Relaxed structures from a DFT study of the Cu adatom on Al-terminated θ-CuAl2(110)

They can include metastable forms and reference structures, such as a clean host or a free molecule. Learned potentials proposed many of the starting structures, and made any amorphous part.

A slab (Al70Cu29), relaxed in r2SCAN with the first 42 atoms held:
99
Lattice="9.5986 -8.4877 0 11.9983 4.2438 0 0 0 23" pbc="T T F"
Al 9.599 -7.717 6.5
Al 9.599 -5.014 6.5
Al 14.398 -5.014 6.5
Al 19.197 -5.014 6.5
Al 7.199 -3.473 6.5
Al 11.998 -3.473 6.5
Al 16.798 -3.473 6.5
Al 2.4 -0.77 6.5
Al 7.199 -0.77 6.5
Al 11.998 -0.77 6.5
Al 16.798 -0.77 6.5
Al 4.799 0.77 6.5
Al 9.599 0.77 6.5
Al 14.398 0.77 6.5
Al 7.199 -6.366 7.851
Al 11.998 -6.366 7.851
Al 4.799 -2.122 7.851
Al 9.599 -2.122 7.851
Al 14.398 -2.122 7.851
Al 7.199 2.122 7.851
Al 11.998 2.122 7.851
Cu 5.999 -4.244 8.622
Cu 8.399 -4.244 8.622
Cu 10.798 -4.244 8.622
Cu 13.198 -4.244 8.622
Cu 15.598 -4.244 8.622
Cu 17.997 -4.244 8.622
Cu 20.397 -4.244 8.622
Cu 1.2 0 8.622
Cu 3.599 0 8.622
Cu 5.999 0 8.622
Cu 8.399 0 8.622
Cu 10.798 0 8.622
Cu 13.198 0 8.622
Cu 15.598 0 8.622
Al 9.599 -6.366 9.392
Al 14.398 -6.366 9.392
Al 2.4 -2.122 9.392
Al 7.199 -2.122 9.392
Al 11.998 -2.122 9.392
Al 16.798 -2.122 9.392
Al 9.599 2.122 9.392
Al 7.186 -4.978 10.716
Al 11.988 -4.984 10.722
Al 16.781 -4.976 10.708
Al 9.615 -3.513 10.708
Al 14.408 -3.505 10.722
Al 19.21 -3.511 10.716
Al 4.794 -0.743 10.738
Al 9.595 -0.719 10.717
Al 14.393 -0.722 10.746
Al 2.405 0.722 10.746
Al 7.203 0.718 10.717
Al 12.003 0.742 10.738
Al 4.812 -3.527 10.765
Al 11.985 3.526 10.764
Al 2.399 -2.122 11.879
Al 9.601 -6.368 12.104
Al 14.378 -6.364 12.094
Al 7.176 -2.105 12.105
Al 12.017 -2.125 12.093
Al 16.794 -2.12 12.104
Al 9.62 2.104 12.105
Cu 7.199 -6.366 12.819
Cu 11.976 -6.363 12.841
Cu 17.998 -4.268 12.788
Cu 8.397 -4.22 12.787
Cu 13.198 -4.244 12.819
Cu 9.614 -2.115 12.785
Cu 14.419 -2.125 12.841
Cu 5.99 -0.001 12.83
Cu 10.806 0 12.829
Cu 7.182 2.114 12.785
Cu 4.758 -2.111 12.929
Cu 1.22 -0.025 12.908
Cu 15.576 0.025 12.91
Cu 12.038 2.11 12.928
Al 6.03 -4.258 13.567
Al 15.603 -4.261 13.614
Al 10.792 -4.228 13.614
Al 20.365 -4.23 13.566
Al 13.18 -0.056 13.622
Al 8.398 0 13.62
Al 3.615 0.055 13.622
Cu 14.397 2.121 14.195
Al 8.449 -2.8 14.945
Al 10.858 -1.442 14.948
Al 5.938 1.442 14.947
Al 8.348 2.799 14.945
Al 10.694 -6.911 14.993
Al 13.206 -5.657 14.967
Al 8.356 -5.576 14.967
Al 18.039 -2.913 14.967
Al 13.189 -2.832 14.967
Al 15.701 -1.577 14.994
Al 6.164 -1.378 14.985
Al 10.633 1.376 14.986
Al 4.157 -3.184 15.376
Al 12.64 3.183 15.375

A slab (Al70Cu29), relaxed in r2SCAN with the first 42 atoms held:
99
Lattice="9.5986 -8.4877 0 11.9983 4.2438 0 0 0 23" pbc="T T F"
Al 9.599 -7.717 6.5
Al 9.599 -5.014 6.5
Al 14.398 -5.014 6.5
Al 19.197 -5.014 6.5
Al 7.199 -3.473 6.5
Al 11.998 -3.473 6.5
Al 16.798 -3.473 6.5
Al 2.4 -0.77 6.5
Al 7.199 -0.77 6.5
Al 11.998 -0.77 6.5
Al 16.798 -0.77 6.5
Al 4.799 0.77 6.5
Al 9.599 0.77 6.5
Al 14.398 0.77 6.5
Al 7.199 -6.366 7.851
Al 11.998 -6.366 7.851
Al 4.799 -2.122 7.851
Al 9.599 -2.122 7.851
Al 14.398 -2.122 7.851
Al 7.199 2.122 7.851
Al 11.998 2.122 7.851
Cu 5.999 -4.244 8.622
Cu 8.399 -4.244 8.622
Cu 10.798 -4.244 8.622
Cu 13.198 -4.244 8.622
Cu 15.598 -4.244 8.622
Cu 17.997 -4.244 8.622
Cu 20.397 -4.244 8.622
Cu 1.2 0 8.622
Cu 3.599 0 8.622
Cu 5.999 0 8.622
Cu 8.399 0 8.622
Cu 10.798 0 8.622
Cu 13.198 0 8.622
Cu 15.598 0 8.622
Al 9.599 -6.366 9.392
Al 14.398 -6.366 9.392
Al 2.4 -2.122 9.392
Al 7.199 -2.122 9.392
Al 11.998 -2.122 9.392
Al 16.798 -2.122 9.392
Al 9.599 2.122 9.392
Al 7.187 -4.98 10.706
Al 11.989 -4.956 10.723
Al 16.784 -4.981 10.723
Al 4.808 -3.506 10.707
Al 9.605 -3.501 10.71
Al 14.409 -3.511 10.728
Al 19.207 -3.53 10.716
Al 4.792 -0.728 10.71
Al 14.387 -0.733 10.717
Al 2.416 0.741 10.707
Al 7.212 0.731 10.719
Al 11.994 3.505 10.709
Al 9.599 -0.709 10.755
Al 11.998 0.705 10.753
Al 9.603 -6.366 12.08
Al 14.393 -6.388 12.083
Al 2.397 -2.109 12.093
Al 7.208 -2.132 12.099
Al 11.994 -2.11 12.064
Al 16.804 -2.088 12.09
Al 9.597 2.101 12.068
Cu 7.202 -6.368 12.787
Cu 12.001 -6.369 12.802
Cu 8.393 -4.251 12.8
Cu 18.02 -4.254 12.815
Cu 13.183 -4.243 12.83
Cu 4.803 -2.121 12.818
Cu 9.608 -2.132 12.824
Cu 14.381 -2.1 12.84
Cu 1.214 0.002 12.797
Cu 6 -0.019 12.792
Cu 15.593 0.021 12.787
Cu 7.198 2.103 12.837
Cu 11.986 2.132 12.808
Cu 10.799 -0.005 12.991
Al 15.62 -4.203 13.406
Al 10.787 -4.285 13.573
Al 5.998 -4.249 13.598
Al 20.411 -4.206 13.562
Al 3.6 -0.01 13.636
Al 8.378 -0.013 13.61
Al 13.22 0.03 13.59
Al 8.418 -5.687 14.935
Al 3.544 -2.805 14.943
Al 17.941 -2.758 14.931
Al 11.049 -1.728 14.881
Al 15.668 -1.351 14.945
Al 10.591 1.702 14.883
Al 10.733 -7.095 14.954
Al 13.145 -5.805 14.966
Al 8.424 -2.858 14.966
Al 6.059 -1.489 14.959
Al 5.938 1.241 14.977
Al 13.19 2.831 14.956
Al 17.758 -5.514 15.069
Al 13.492 -3.029 15.103
Cu 15.298 -4.908 15.724

A slab (Al70Cu29), relaxed in r2SCAN with the first 42 atoms held:
99
Lattice="9.5986 -8.4877 0 11.9983 4.2438 0 0 0 23" pbc="T T F"
Al 9.599 -7.717 6.5
Al 9.599 -5.014 6.5
Al 14.398 -5.014 6.5
Al 19.197 -5.014 6.5
Al 7.199 -3.473 6.5
Al 11.998 -3.473 6.5
Al 16.798 -3.473 6.5
Al 2.4 -0.77 6.5
Al 7.199 -0.77 6.5
Al 11.998 -0.77 6.5
Al 16.798 -0.77 6.5
Al 4.799 0.77 6.5
Al 9.599 0.77 6.5
Al 14.398 0.77 6.5
Al 7.199 -6.366 7.851
Al 11.998 -6.366 7.851
Al 4.799 -2.122 7.851
Al 9.599 -2.122 7.851
Al 14.398 -2.122 7.851
Al 7.199 2.122 7.851
Al 11.998 2.122 7.851
Cu 5.999 -4.244 8.622
Cu 8.399 -4.244 8.622
Cu 10.798 -4.244 8.622
Cu 13.198 -4.244 8.622
Cu 15.598 -4.244 8.622
Cu 17.997 -4.244 8.622
Cu 20.397 -4.244 8.622
Cu 1.2 0 8.622
Cu 3.599 0 8.622
Cu 5.999 0 8.622
Cu 8.399 0 8.622
Cu 10.798 0 8.622
Cu 13.198 0 8.622
Cu 15.598 0 8.622
Al 9.599 -6.366 9.392
Al 14.398 -6.366 9.392
Al 2.4 -2.122 9.392
Al 7.199 -2.122 9.392
Al 11.998 -2.122 9.392
Al 16.798 -2.122 9.392
Al 9.599 2.122 9.392
Al 7.189 -4.957 10.722
Al 11.984 -4.981 10.723
Al 16.793 -4.982 10.709
Al 4.805 -3.502 10.711
Al 9.609 -3.511 10.728
Al 14.407 -3.531 10.716
Al 19.213 -3.504 10.707
Al 9.587 -0.733 10.716
Al 14.386 -0.736 10.705
Al 2.412 0.732 10.719
Al 12.006 0.738 10.707
Al 11.991 3.515 10.71
Al 4.799 -0.709 10.755
Al 7.198 0.705 10.753
Al 9.592 -6.388 12.083
Al 14.392 -6.387 12.067
Al 7.192 -2.109 12.064
Al 12.002 -2.088 12.089
Al 16.799 -2.122 12.08
Al 9.593 2.135 12.092
Al 14.404 2.112 12.098
Cu 11.995 -6.384 12.838
Cu 13.218 -4.254 12.816
Cu 8.381 -4.242 12.829
Cu 18.009 -4.242 12.797
Cu 4.805 -2.133 12.824
Cu 9.578 -2.1 12.839
Cu 14.397 -2.124 12.787
Cu 19.197 -2.125 12.801
Cu 1.198 -0.018 12.792
Cu 10.791 0.022 12.786
Cu 15.589 -0.007 12.8
Cu 7.184 2.132 12.807
Cu 11.999 2.123 12.818
Cu 5.997 -0.005 12.993
Al 10.818 -4.202 13.406
Al 5.985 -4.286 13.573
Al 20.395 -4.253 13.636
Al 15.61 -4.205 13.559
Al 3.576 -0.013 13.609
Al 8.418 0.03 13.591
Al 13.193 -0.004 13.598
Al 13.134 -2.755 14.931
Al 6.242 -1.728 14.883
Al 15.61 -1.441 14.936
Al 10.861 -1.348 14.946
Al 10.736 1.441 14.941
Al 5.784 1.706 14.88
Al 10.729 -7.244 14.977
Al 8.337 -5.802 14.967
Al 3.618 -2.856 14.965
Al 17.925 -2.849 14.953
Al 8.383 2.833 14.957
Al 13.252 2.757 14.959
Al 12.95 -5.511 15.072
Al 8.686 -3.026 15.101
Cu 10.489 -4.905 15.724

A slab (Al70Cu29), relaxed in r2SCAN with the first 42 atoms held:
99
Lattice="9.5986 -8.4877 0 11.9983 4.2438 0 0 0 23" pbc="T T F"
Al 9.599 -7.717 6.5
Al 9.599 -5.014 6.5
Al 14.398 -5.014 6.5
Al 19.197 -5.014 6.5
Al 7.199 -3.473 6.5
Al 11.998 -3.473 6.5
Al 16.798 -3.473 6.5
Al 2.4 -0.77 6.5
Al 7.199 -0.77 6.5
Al 11.998 -0.77 6.5
Al 16.798 -0.77 6.5
Al 4.799 0.77 6.5
Al 9.599 0.77 6.5
Al 14.398 0.77 6.5
Al 7.199 -6.366 7.851
Al 11.998 -6.366 7.851
Al 4.799 -2.122 7.851
Al 9.599 -2.122 7.851
Al 14.398 -2.122 7.851
Al 7.199 2.122 7.851
Al 11.998 2.122 7.851
Cu 5.999 -4.244 8.622
Cu 8.399 -4.244 8.622
Cu 10.798 -4.244 8.622
Cu 13.198 -4.244 8.622
Cu 15.598 -4.244 8.622
Cu 17.997 -4.244 8.622
Cu 20.397 -4.244 8.622
Cu 1.2 0 8.622
Cu 3.599 0 8.622
Cu 5.999 0 8.622
Cu 8.399 0 8.622
Cu 10.798 0 8.622
Cu 13.198 0 8.622
Cu 15.598 0 8.622
Al 9.599 -6.366 9.392
Al 14.398 -6.366 9.392
Al 2.4 -2.122 9.392
Al 7.199 -2.122 9.392
Al 11.998 -2.122 9.392
Al 16.798 -2.122 9.392
Al 9.599 2.122 9.392
Al 7.183 -4.984 10.707
Al 11.989 -4.958 10.716
Al 16.786 -4.977 10.728
Al 4.807 -3.516 10.71
Al 9.603 -3.505 10.709
Al 14.412 -3.506 10.723
Al 19.207 -3.53 10.722
Al 4.791 -0.738 10.707
Al 14.385 -0.73 10.719
Al 2.411 0.735 10.706
Al 7.21 0.733 10.717
Al 11.992 3.502 10.71
Al 9.599 -0.704 10.753
Al 11.998 0.71 10.755
Al 9.595 -6.366 12.08
Al 14.393 -6.4 12.09
Al 2.392 -2.112 12.099
Al 7.203 -2.135 12.093
Al 12.002 -2.1 12.068
Al 16.803 -2.099 12.083
Al 9.604 2.109 12.065
Cu 7.197 -6.362 12.802
Cu 11.997 -6.364 12.787
Cu 8.386 -4.246 12.797
Cu 13.177 -4.234 12.815
Cu 18.013 -4.245 12.827
Cu 4.797 -2.123 12.819
Cu 9.612 -2.131 12.808
Cu 14.399 -2.103 12.837
Cu 1.207 0.007 12.801
Cu 6.005 -0.022 12.787
Cu 15.598 0.018 12.792
Cu 7.217 2.1 12.839
Cu 11.99 2.133 12.823
Cu 10.799 0.005 12.994
Al 15.577 -4.284 13.405
Al 10.785 -4.282 13.559
Al 6 -4.234 13.636
Al 20.409 -4.202 13.573
Al 3.602 0.004 13.597
Al 8.378 -0.029 13.59
Al 13.22 0.014 13.61
Al 10.783 -7.046 14.936
Al 13.259 -5.731 14.931
Al 11.01 -1.706 14.881
Al 6.058 -1.44 14.943
Al 5.932 1.349 14.946
Al 10.552 1.729 14.882
Al 8.468 -5.639 14.953
Al 3.543 -2.758 14.96
Al 8.41 -2.832 14.956
Al 18.055 -2.686 14.966
Al 15.663 -1.245 14.976
Al 13.176 2.855 14.965
Al 17.708 -5.46 15.101
Al 13.442 -2.976 15.07
Cu 15.903 -3.584 15.724

A slab (Al70Cu29), relaxed in r2SCAN with the first 42 atoms held:
99
Lattice="9.5986 -8.4877 0 11.9983 4.2438 0 0 0 23" pbc="T T F"
Al 9.599 -7.717 6.5
Al 9.599 -5.014 6.5
Al 14.398 -5.014 6.5
Al 19.197 -5.014 6.5
Al 7.199 -3.473 6.5
Al 11.998 -3.473 6.5
Al 16.798 -3.473 6.5
Al 2.4 -0.77 6.5
Al 7.199 -0.77 6.5
Al 11.998 -0.77 6.5
Al 16.798 -0.77 6.5
Al 4.799 0.77 6.5
Al 9.599 0.77 6.5
Al 14.398 0.77 6.5
Al 7.199 -6.366 7.851
Al 11.998 -6.366 7.851
Al 4.799 -2.122 7.851
Al 9.599 -2.122 7.851
Al 14.398 -2.122 7.851
Al 7.199 2.122 7.851
Al 11.998 2.122 7.851
Cu 5.999 -4.244 8.622
Cu 8.399 -4.244 8.622
Cu 10.798 -4.244 8.622
Cu 13.198 -4.244 8.622
Cu 15.598 -4.244 8.622
Cu 17.997 -4.244 8.622
Cu 20.397 -4.244 8.622
Cu 1.2 0 8.622
Cu 3.599 0 8.622
Cu 5.999 0 8.622
Cu 8.399 0 8.622
Cu 10.798 0 8.622
Cu 13.198 0 8.622
Cu 15.598 0 8.622
Al 9.599 -6.366 9.392
Al 14.398 -6.366 9.392
Al 2.4 -2.122 9.392
Al 7.199 -2.122 9.392
Al 11.998 -2.122 9.392
Al 16.798 -2.122 9.392
Al 9.599 2.122 9.392
Al 7.199 -4.968 10.725
Al 11.998 -4.955 10.748
Al 16.804 -4.978 10.726
Al 14.401 -3.578 10.739
Al 4.825 -3.495 10.704
Al 9.61 -3.515 10.717
Al 19.209 -3.507 10.726
Al 14.409 -0.769 10.688
Al 4.786 -0.71 10.72
Al 9.575 -0.728 10.723
Al 2.4 0.739 10.71
Al 7.209 0.73 10.72
Al 11.998 0.726 10.716
Al 11.984 3.512 10.714
Al 9.59 -6.363 12.107
Al 14.386 -6.357 12.092
Al 11.982 -2.198 12.056
Al 2.417 -2.078 12.064
Al 7.2 -2.128 12.092
Al 16.838 -2.129 12.06
Al 9.587 2.132 12.079
Cu 14.474 -2.171 12.749
Cu 7.201 -6.36 12.833
Cu 11.965 -6.372 12.803
Cu 8.438 -4.253 12.833
Cu 18.002 -4.242 12.848
Cu 4.809 -2.115 12.804
Cu 9.58 -2.126 12.802
Cu 1.179 -0.005 12.811
Cu 5.999 0.002 12.819
Cu 10.768 -0.008 12.833
Cu 15.654 -0.003 12.787
Cu 7.199 2.118 12.827
Cu 11.97 2.128 12.818
Cu 13.198 -4.252 12.964
Al 13.233 -0.018 13.193
Al 15.603 -4.253 13.608
Al 6.025 -4.231 13.611
Al 20.389 -4.247 13.64
Al 3.592 -0.021 13.568
Al 8.385 -0.015 13.6
Al 10.827 -4.197 13.749
Cu 12.862 -2.271 14.566
Al 13.274 -5.92 14.869
Al 3.554 -2.827 14.929
Al 17.843 -2.728 14.924
Al 13.226 2.772 14.943
Al 10.761 -7.125 14.991
Al 8.429 -5.703 14.957
Al 8.324 -2.853 14.963
Al 6.007 -1.444 14.963
Al 10.629 -1.406 15.047
Al 15.426 -1.358 14.963
Al 6.066 1.365 15.008
Al 10.755 1.411 14.997
Al 8.445 2.82 14.955
Al 12.998 -0.076 15.847

A slab (Al70Cu29), relaxed in r2SCAN with the first 42 atoms held:
99
Lattice="9.5986 -8.4877 0 11.9983 4.2438 0 0 0 23" pbc="T T F"
Al 9.599 -7.717 6.5
Al 9.599 -5.014 6.5
Al 14.398 -5.014 6.5
Al 19.197 -5.014 6.5
Al 7.199 -3.473 6.5
Al 11.998 -3.473 6.5
Al 16.798 -3.473 6.5
Al 2.4 -0.77 6.5
Al 7.199 -0.77 6.5
Al 11.998 -0.77 6.5
Al 16.798 -0.77 6.5
Al 4.799 0.77 6.5
Al 9.599 0.77 6.5
Al 14.398 0.77 6.5
Al 7.199 -6.366 7.851
Al 11.998 -6.366 7.851
Al 4.799 -2.122 7.851
Al 9.599 -2.122 7.851
Al 14.398 -2.122 7.851
Al 7.199 2.122 7.851
Al 11.998 2.122 7.851
Cu 5.999 -4.244 8.622
Cu 8.399 -4.244 8.622
Cu 10.798 -4.244 8.622
Cu 13.198 -4.244 8.622
Cu 15.598 -4.244 8.622
Cu 17.997 -4.244 8.622
Cu 20.397 -4.244 8.622
Cu 1.2 0 8.622
Cu 3.599 0 8.622
Cu 5.999 0 8.622
Cu 8.399 0 8.622
Cu 10.798 0 8.622
Cu 13.198 0 8.622
Cu 15.598 0 8.622
Al 9.599 -6.366 9.392
Al 14.398 -6.366 9.392
Al 2.4 -2.122 9.392
Al 7.199 -2.122 9.392
Al 11.998 -2.122 9.392
Al 16.798 -2.122 9.392
Al 9.599 2.122 9.392
Al 7.178 -4.962 10.724
Al 12.004 -5.007 10.692
Al 16.795 -4.966 10.723
Al 4.799 -3.522 10.716
Al 9.61 -3.497 10.717
Al 14.424 -3.496 10.725
Al 19.21 -3.506 10.72
Al 14.377 -0.752 10.739
Al 4.8 -0.726 10.725
Al 9.585 -0.725 10.717
Al 2.401 0.699 10.706
Al 7.203 0.728 10.735
Al 12.001 0.715 10.719
Al 11.98 3.49 10.716
Al 9.576 -6.429 12.069
Al 14.42 -6.395 12.063
Al 7.186 -2.094 12.078
Al 12.031 -2.072 12.059
Al 16.776 -2.106 12.098
Al 9.598 2.139 12.095
Al 14.372 2.087 12.106
Cu 12.021 -6.425 12.789
Cu 7.198 -6.345 12.829
Cu 13.266 -4.295 12.753
Cu 8.369 -4.222 12.82
Cu 18.005 -4.216 12.824
Cu 4.782 -2.125 12.798
Cu 9.592 -2.099 12.837
Cu 1.192 -0.036 12.796
Cu 10.784 0.018 12.792
Cu 15.563 0.007 12.797
Cu 7.203 2.14 12.828
Cu 11.998 2.088 12.848
Cu 14.389 -2.139 12.939
Cu 5.995 0.007 12.889
Al 10.819 -4.289 13.207
Al 20.402 -4.256 13.597
Al 5.985 -4.22 13.597
Al 15.606 -4.226 13.62
Al 3.581 -0.033 13.61
Al 8.401 0.019 13.602
Al 13.167 -0.072 13.758
Cu 12.554 -2.821 14.579
Al 10.768 -7.085 14.922
Al 8.507 -5.651 14.938
Al 6.007 -1.493 14.939
Al 15.764 -1.366 14.905
Al 5.829 1.592 14.909
Al 13.028 -5.516 14.973
Al 3.567 -2.814 14.969
Al 8.357 -2.782 14.979
Al 18.038 -2.817 15
Al 10.719 -1.246 15.039
Al 10.729 1.466 14.974
Al 13.225 2.822 14.957
Al 8.386 2.858 14.972
Al 10.713 -3.988 15.872

A slab (Al70Cu29), relaxed in r2SCAN with the first 42 atoms held:
99
Lattice="9.5986 -8.4877 0 11.9983 4.2438 0 0 0 23" pbc="T T F"
Al 9.599 -7.717 6.5
Al 9.599 -5.014 6.5
Al 14.398 -5.014 6.5
Al 19.197 -5.014 6.5
Al 7.199 -3.473 6.5
Al 11.998 -3.473 6.5
Al 16.798 -3.473 6.5
Al 2.4 -0.77 6.5
Al 7.199 -0.77 6.5
Al 11.998 -0.77 6.5
Al 16.798 -0.77 6.5
Al 4.799 0.77 6.5
Al 9.599 0.77 6.5
Al 14.398 0.77 6.5
Al 7.199 -6.366 7.851
Al 11.998 -6.366 7.851
Al 4.799 -2.122 7.851
Al 9.599 -2.122 7.851
Al 14.398 -2.122 7.851
Al 7.199 2.122 7.851
Al 11.998 2.122 7.851
Cu 5.999 -4.244 8.622
Cu 8.399 -4.244 8.622
Cu 10.798 -4.244 8.622
Cu 13.198 -4.244 8.622
Cu 15.598 -4.244 8.622
Cu 17.997 -4.244 8.622
Cu 20.397 -4.244 8.622
Cu 1.2 0 8.622
Cu 3.599 0 8.622
Cu 5.999 0 8.622
Cu 8.399 0 8.622
Cu 10.798 0 8.622
Cu 13.198 0 8.622
Cu 15.598 0 8.622
Al 9.599 -6.366 9.392
Al 14.398 -6.366 9.392
Al 2.4 -2.122 9.392
Al 7.199 -2.122 9.392
Al 11.998 -2.122 9.392
Al 16.798 -2.122 9.392
Al 9.599 2.122 9.392
Al 11.974 -4.978 10.724
Al 16.777 -4.997 10.7
Al 4.806 -3.521 10.727
Al 14.397 -3.52 10.71
Al 19.194 -3.502 10.697
Al 9.593 -0.779 10.73
Al 4.796 -0.742 10.744
Al 14.382 -0.732 10.711
Al 2.409 0.733 10.743
Al 7.212 0.705 10.724
Al 12.006 0.743 10.694
Al 11.989 3.547 10.724
Al 7.202 -4.946 10.76
Al 9.595 -3.543 10.817
Al 7.227 -2.164 11.944
Al 9.599 -6.334 12.077
Al 14.401 -6.342 12.091
Al 16.783 -2.161 12.078
Al 11.937 -2.113 12.1
Al 9.585 2.135 12.056
Al 14.408 2.099 12.078
Cu 17.976 -4.258 12.792
Cu 13.168 -4.208 12.786
Cu 19.209 -2.152 12.787
Cu 14.388 -2.125 12.804
Cu 10.793 0.016 12.758
Cu 15.586 -0.018 12.804
Cu 7.184 2.115 12.786
Cu 11.981 2.127 12.769
Cu 11.994 -6.346 12.855
Cu 4.862 -2.175 12.862
Cu 6.073 -0.055 12.86
Cu 1.194 -0.001 12.868
Cu 9.527 -2.105 13.029
Cu 8.367 -4.233 13.076
Al 3.629 0.004 13.396
Al 5.939 -4.369 13.559
Al 15.58 -4.254 13.6
Al 20.368 -4.299 13.577
Al 10.806 -4.226 13.642
Al 13.192 0.001 13.578
Al 8.457 0.109 13.592
Al 7.342 -2.221 14.627
Al 8.539 -6.02 14.883
Al 3.533 -2.881 14.944
Al 17.98 -2.861 14.947
Al 15.649 -1.441 14.948
Al 10.991 -1.311 14.911
Al 5.904 1.498 14.919
Al 13.096 2.667 14.933
Al 8.389 2.804 14.928
Al 13.237 -5.543 14.965
Al 13.206 -2.812 14.974
Al 10.713 1.412 14.956
Al 10.95 -7.146 15.063
Cu 5.247 -0.963 15.082
Al 3.17 -0.353 16.117

A slab (Al70Cu29), relaxed in r2SCAN with the first 42 atoms held:
99
Lattice="9.5986 -8.4877 0 11.9983 4.2438 0 0 0 23" pbc="T T F"
Al 9.599 -7.717 6.5
Al 9.599 -5.014 6.5
Al 14.398 -5.014 6.5
Al 19.197 -5.014 6.5
Al 7.199 -3.473 6.5
Al 11.998 -3.473 6.5
Al 16.798 -3.473 6.5
Al 2.4 -0.77 6.5
Al 7.199 -0.77 6.5
Al 11.998 -0.77 6.5
Al 16.798 -0.77 6.5
Al 4.799 0.77 6.5
Al 9.599 0.77 6.5
Al 14.398 0.77 6.5
Al 7.199 -6.366 7.851
Al 11.998 -6.366 7.851
Al 4.799 -2.122 7.851
Al 9.599 -2.122 7.851
Al 14.398 -2.122 7.851
Al 7.199 2.122 7.851
Al 11.998 2.122 7.851
Cu 5.999 -4.244 8.622
Cu 8.399 -4.244 8.622
Cu 10.798 -4.244 8.622
Cu 13.198 -4.244 8.622
Cu 15.598 -4.244 8.622
Cu 17.997 -4.244 8.622
Cu 20.397 -4.244 8.622
Cu 1.2 0 8.622
Cu 3.599 0 8.622
Cu 5.999 0 8.622
Cu 8.399 0 8.622
Cu 10.798 0 8.622
Cu 13.198 0 8.622
Cu 15.598 0 8.622
Al 9.599 -6.366 9.392
Al 14.398 -6.366 9.392
Al 2.4 -2.122 9.392
Al 7.199 -2.122 9.392
Al 11.998 -2.122 9.392
Al 16.798 -2.122 9.392
Al 9.599 2.122 9.392
Al 7.192 -4.972 10.71
Al 16.787 -4.977 10.717
Al 4.815 -3.504 10.707
Al 9.612 -3.512 10.719
Al 19.206 -3.506 10.707
Al 4.79 -0.713 10.722
Al 9.585 -0.738 10.723
Al 14.394 -0.739 10.709
Al 2.406 0.742 10.71
Al 7.21 0.733 10.728
Al 12.008 0.714 10.716
Al 11.987 3.508 10.706
Al 11.998 -4.953 10.755
Al 14.397 -3.539 10.753
Al 9.607 -6.376 12.099
Al 14.393 -6.353 12.064
Al 2.403 -2.122 12.08
Al 7.194 -2.144 12.083
Al 11.995 -2.143 12.068
Al 16.794 -2.109 12.092
Al 9.604 2.156 12.09
Cu 7.202 -6.365 12.818
Cu 12.007 -6.376 12.823
Cu 8.399 -4.263 12.792
Cu 17.992 -4.222 12.787
Cu 4.802 -2.126 12.802
Cu 9.597 -2.141 12.837
Cu 14.385 -2.112 12.808
Cu 1.194 -0.007 12.8
Cu 5.984 0.001 12.829
Cu 10.82 -0.01 12.815
Cu 15.611 0.002 12.797
Cu 7.181 2.143 12.839
Cu 12 2.12 12.787
Cu 13.198 -4.249 12.992
Al 8.42 0.041 13.406
Al 5.999 -4.254 13.636
Al 10.777 -4.257 13.609
Al 15.619 -4.214 13.591
Al 20.395 -4.248 13.597
Al 3.588 -0.042 13.574
Al 13.212 0.038 13.561
Al 13.445 -5.971 14.882
Al 17.939 -2.803 14.942
Al 12.988 -2.54 14.882
Al 10.739 1.487 14.931
Al 13.215 2.802 14.936
Al 8.466 2.893 14.945
Al 10.821 -7.1 14.965
Al 8.456 -5.732 14.959
Al 8.334 -3.001 14.976
Al 3.531 -2.85 14.954
Al 5.942 -1.559 14.967
Al 15.587 -1.412 14.956
Al 10.556 -1.268 15.07
Al 6.29 1.216 15.101
Cu 8.095 -0.662 15.724
